Relaxed structures from a DFT study of these cases:
- bis(acetylacetonato)dioxomolybdenum adsorbed on a full inhibitor layer of aniline (bound by aniline → C6H6N* + ½ H2; 2.6 per nm²) on bare Mo(110)
- the reaction MoO2(acac)2 → MoO(acac)2* + O* (MoO2(acac)2 = bis(acetylacetonato)dioxomolybdenum) at a full inhibitor layer of aniline (bound by aniline → C6H6N* + ½ H2; 2.6 per nm²) on bare Mo(110)
- the reaction MoO2(acac)2 → C10H13MoO6* + H* (by C-H scission; MoO2(acac)2 = bis(acetylacetonato)dioxomolybdenum) at a full inhibitor layer of aniline (bound by aniline → C6H6N* + ½ H2; 2.6 per nm²) on bare Mo(110)
- bis(acetylacetonato)dioxomolybdenum adsorbed on a full inhibitor layer of aniline (bound by aniline → C6H6N* + ½ H2; 2.6 per nm²), less one molecule per cell, on bare Mo(110)
- the reaction MoO2(acac)2 → C10H13MoO6* + H* (by C-H scission; MoO2(acac)2 = bis(acetylacetonato)dioxomolybdenum) at a full inhibitor layer of aniline (bound by aniline → C6H6N* + ½ H2; 2.6 per nm²), less one molecule per cell, on bare Mo(110)

They can include metastable forms and reference structures, such as a clean host or a free molecule. Learned potentials proposed many of the starting structures, and made any amorphous part.

A slab (C28H32Mo89N3O6), relaxed in r2SCAN+rVV10 with the first 44 atoms held:
158
Lattice="12.9631 0 0 -6.1003 11.8623 0 0 0 27.5" pbc="T T F"
Mo 6.482 0 6
Mo 9.15 0.539 6
Mo 11.819 1.078 6
Mo 1.525 1.618 6
Mo 4.194 2.157 6
Mo 6.863 2.696 6
Mo 9.532 3.235 6
Mo -0.762 3.774 6
Mo 1.906 4.314 6
Mo 4.575 4.853 6
Mo 7.244 5.392 6
Mo -3.05 5.931 6
Mo -0.381 6.47 6
Mo 2.288 7.01 6
Mo 4.957 7.549 6
Mo 7.625 8.088 6
Mo -2.669 8.627 6
Mo 0 9.166 6
Mo 2.669 9.706 6
Mo 5.338 10.245 6
Mo -4.957 10.784 6
Mo -2.288 11.323 6
Mo 0 0 8.223
Mo 2.669 0.539 8.223
Mo 5.338 1.078 8.223
Mo 8.007 1.618 8.223
Mo 10.676 2.157 8.223
Mo 0.381 2.696 8.223
Mo 3.05 3.235 8.223
Mo 5.719 3.774 8.223
Mo 8.388 4.314 8.223
Mo -1.906 4.853 8.223
Mo 0.763 5.392 8.223
Mo 3.431 5.931 8.223
Mo 6.1 6.47 8.223
Mo 8.769 7.01 8.223
Mo -1.525 7.549 8.223
Mo 1.144 8.088 8.223
Mo 3.813 8.627 8.223
Mo 6.482 9.166 8.223
Mo -3.813 9.706 8.223
Mo -1.144 10.245 8.223
Mo 1.525 10.784 8.223
Mo 4.194 11.323 8.223
Mo 1.516 1.58 10.385
Mo 6.885 2.705 10.414
Mo 9.552 3.225 10.446
Mo 4.588 4.861 10.42
Mo 7.218 5.393 10.442
Mo 9.895 5.942 10.429
Mo 2.296 6.994 10.44
Mo 4.956 7.554 10.398
Mo 6.45 0.026 10.477
Mo 9.163 0.545 10.515
Mo 11.819 1.047 10.46
Mo 4.186 2.164 10.464
Mo -0.778 3.801 10.459
Mo 1.916 4.3 10.462
Mo -0.356 6.451 10.467
Mo 7.623 8.081 10.451
Mo -2.649 8.622 10.467
Mo -0.007 9.154 10.45
Mo 2.641 9.733 10.461
Mo 5.317 10.25 10.477
Mo -4.965 10.756 10.476
Mo -2.293 11.326 10.479
Mo 0.492 2.663 12.514
Mo 3.017 3.282 12.548
Mo 2.693 0.529 12.609
Mo 5.639 3.783 12.623
Mo 8.444 4.315 12.602
Mo -1.836 4.853 12.64
Mo 3.402 5.956 12.598
Mo 6.147 6.462 12.605
Mo 8.783 6.924 12.581
Mo -1.611 7.522 12.634
Mo 1.155 8.115 12.639
Mo 3.881 8.544 12.618
Mo -3.891 9.646 12.65
Mo 1.51 10.78 12.603
Mo 5.404 1.183 12.701
Mo 8.018 1.703 12.703
Mo 10.784 2.127 12.728
Mo 6.525 9.065 12.699
Mo -6.067 11.859 12.7
Mo 0.759 5.5 12.811
Mo -1.139 10.288 12.754
Mo 4.075 11.379 12.771
H 5.674 10.579 13.474
O 4.188 0.062 13.956
N 7.449 5.783 14.24
O -1.498 8.702 14.19
N -0.649 4.646 14.402
N 2.614 10.613 14.412
C 7.138 4.409 14.526
C -0.545 3.228 14.56
C 2.525 9.19 14.572
C 0.947 1.258 14.731
C 0.805 2.699 14.673
C 3.74 7.032 14.702
C 11.451 0.964 14.844
C 6.609 1.625 14.794
C 5.514 2.583 14.784
C 8.228 3.489 14.761
C 5.78 4.001 14.792
C 2.486 6.29 14.795
C 1.251 7.071 14.832
C 1.289 8.509 14.827
C 3.766 8.489 14.77
O -4.003 9.577 14.793
C -0.166 0.403 14.912
C 7.97 2.08 14.927
C 11.269 2.398 14.875
H 7.897 6.26 15.027
C 6.827 8.672 14.985
H 1.911 0.872 15.058
H 1.574 3.327 15.121
H 4.61 6.548 15.138
H 6.372 9.655 15.109
H 6.394 0.634 15.164
H 4.566 2.253 15.199
H 9.141 3.92 15.15
H 0.449 9.062 15.214
Mo -2.112 10.237 15.206
H 2.28 11.135 15.221
H 10.672 0.356 15.301
H 5.089 4.68 15.27
H -0.901 5.143 15.255
H 0.388 6.646 15.328
H 4.521 9 15.348
H 2.51 5.373 15.377
C 8.186 8.704 15.43
H 8.675 1.478 15.49
H 10.461 2.822 15.456
H 6.241 7.91 15.492
H 6.87 11.345 15.456
O -0.44 10.839 16.184
C 8.697 7.898 16.459
O -3.122 11.481 16.5
O -2.105 8.856 16.748
H 7.993 7.22 16.927
C -3.006 7.998 17.05
C -0.329 11.415 17.33
H 7.746 0.351 17.383
C 3.397 0.213 17.558
H 1.874 1.696 17.678
H 1.547 10.479 17.712
H -1.758 6.498 17.902
C 1.059 11.439 17.891
C 4.72 0.183 18
C -2.64 7.081 18.181
C 2.342 0.949 18.325
H 9.515 6.402 18.445
H 1.553 0.251 18.616
H 4.951 0.68 18.932
H 1.064 11.661 18.957
H -2.359 7.674 19.055
H 2.739 1.439 19.212

A slab (C28H32Mo89N3O6, net moment 1.6 μB), relaxed in r2SCAN+rVV10 with the first 44 atoms held:
158
Lattice="12.9631 0 0 -6.1003 11.8623 0 0 0 27.5" pbc="T T F"
Mo 6.482 0 6
Mo 9.15 0.539 6
Mo 11.819 1.078 6
Mo 1.525 1.618 6
Mo 4.194 2.157 6
Mo 6.863 2.696 6
Mo 9.532 3.235 6
Mo -0.762 3.774 6
Mo 1.906 4.314 6
Mo 4.575 4.853 6
Mo 7.244 5.392 6
Mo -3.05 5.931 6
Mo -0.381 6.47 6
Mo 2.288 7.01 6
Mo 4.957 7.549 6
Mo 7.625 8.088 6
Mo -2.669 8.627 6
Mo 0 9.166 6
Mo 2.669 9.706 6
Mo 5.338 10.245 6
Mo -4.957 10.784 6
Mo -2.288 11.323 6
Mo 0 0 8.223
Mo 2.669 0.539 8.223
Mo 5.338 1.078 8.223
Mo 8.007 1.618 8.223
Mo 10.676 2.157 8.223
Mo 0.381 2.696 8.223
Mo 3.05 3.235 8.223
Mo 5.719 3.774 8.223
Mo 8.388 4.314 8.223
Mo -1.906 4.853 8.223
Mo 0.763 5.392 8.223
Mo 3.431 5.931 8.223
Mo 6.1 6.47 8.223
Mo 8.769 7.01 8.223
Mo -1.525 7.549 8.223
Mo 1.144 8.088 8.223
Mo 3.813 8.627 8.223
Mo 6.482 9.166 8.223
Mo -3.813 9.706 8.223
Mo -1.144 10.245 8.223
Mo 1.525 10.784 8.223
Mo 4.194 11.323 8.223
Mo 1.515 1.582 10.382
Mo 6.877 2.699 10.423
Mo 9.548 3.223 10.446
Mo 4.585 4.86 10.421
Mo 7.22 5.394 10.439
Mo 9.898 5.939 10.429
Mo 2.299 6.995 10.436
Mo 4.959 7.555 10.402
Mo 7.627 8.075 10.444
Mo -0.002 9.156 10.447
Mo 6.454 0.032 10.464
Mo 9.16 0.542 10.518
Mo 11.82 1.048 10.459
Mo 4.184 2.162 10.466
Mo -0.784 3.795 10.452
Mo 1.916 4.305 10.462
Mo -0.358 6.456 10.48
Mo -2.651 8.619 10.483
Mo 2.641 9.735 10.458
Mo 5.319 10.253 10.476
Mo -4.961 10.753 10.479
Mo -2.292 11.326 10.488
Mo 0.488 2.666 12.511
Mo 2.684 0.53 12.6
Mo 3.012 3.282 12.554
Mo 5.629 3.774 12.625
Mo 8.426 4.313 12.599
Mo -1.85 4.861 12.634
Mo 3.414 5.946 12.613
Mo 6.142 6.459 12.591
Mo 8.791 6.917 12.592
Mo 3.898 8.554 12.599
Mo -3.928 9.619 12.644
Mo 1.49 10.769 12.615
Mo 0.031 0.005 12.704
Mo 5.377 1.151 12.704
Mo 8.005 1.702 12.709
Mo 10.776 2.131 12.729
Mo -1.615 7.548 12.66
Mo 1.193 8.095 12.651
Mo 6.566 9.08 12.724
Mo -1.055 10.294 12.722
Mo 0.721 5.489 12.765
Mo 4.082 11.385 12.77
H 5.671 10.579 13.479
O -1.95 11.853 13.97
N 7.431 5.785 14.242
O -1.531 8.804 14.166
N -0.66 4.651 14.389
N 2.627 10.583 14.399
C 7.116 4.406 14.52
C -0.552 3.235 14.555
C 2.581 9.158 14.572
C 0.801 2.71 14.675
C 11.446 0.975 14.844
C 0.947 1.271 14.758
C 6.579 1.621 14.8
C 5.489 2.581 14.791
C 8.205 3.48 14.754
C 5.758 3.998 14.795
C 2.695 6.274 14.845
C 1.415 6.982 14.819
C 3.894 7.057 14.758
C 1.374 8.423 14.833
C 3.856 8.51 14.759
C -0.17 0.421 14.92
C 7.942 2.072 14.93
C 11.262 2.408 14.874
O -3.9 9.824 14.882
H 7.88 6.256 15.031
C 6.942 8.813 14.995
H 1.91 0.886 15.095
H 1.567 3.35 15.112
H 9.118 3.908 15.148
H 4.808 6.616 15.144
H 6.364 0.632 15.178
H 4.536 2.255 15.197
H -0.905 5.155 15.241
H 0.506 8.927 15.224
H 2.285 11.1 15.207
H 10.667 0.364 15.299
H 5.065 4.682 15.262
H 0.577 6.501 15.306
H 4.609 9.072 15.29
H 6.439 9.741 15.26
H 2.743 5.333 15.383
H 6.419 7.975 15.45
C 8.322 8.86 15.416
Mo -1.943 10.316 15.406
H 8.643 1.475 15.502
H 10.455 2.834 15.455
H 6.862 11.361 15.458
O -0.13 10.757 16.294
C 8.833 7.958 16.369
O -2.746 11.676 16.729
H 8.119 7.241 16.755
O -1.976 8.86 16.844
C -2.894 7.982 17.014
H 8.204 0.15 17.412
C 0.079 11.347 17.415
C 3.894 0.39 17.737
H 1.902 10.279 17.689
H 2.566 2.046 17.849
H -1.64 6.451 17.79
C 1.488 11.262 17.92
C 5.227 0.225 18.121
H 9.598 6.199 18.148
C -2.579 6.945 18.052
C 2.978 1.284 18.517
H 2.131 0.701 18.886
H 5.554 0.722 19.024
H -2.419 7.429 19.019
H 1.551 11.451 18.99
H 3.48 1.768 19.351
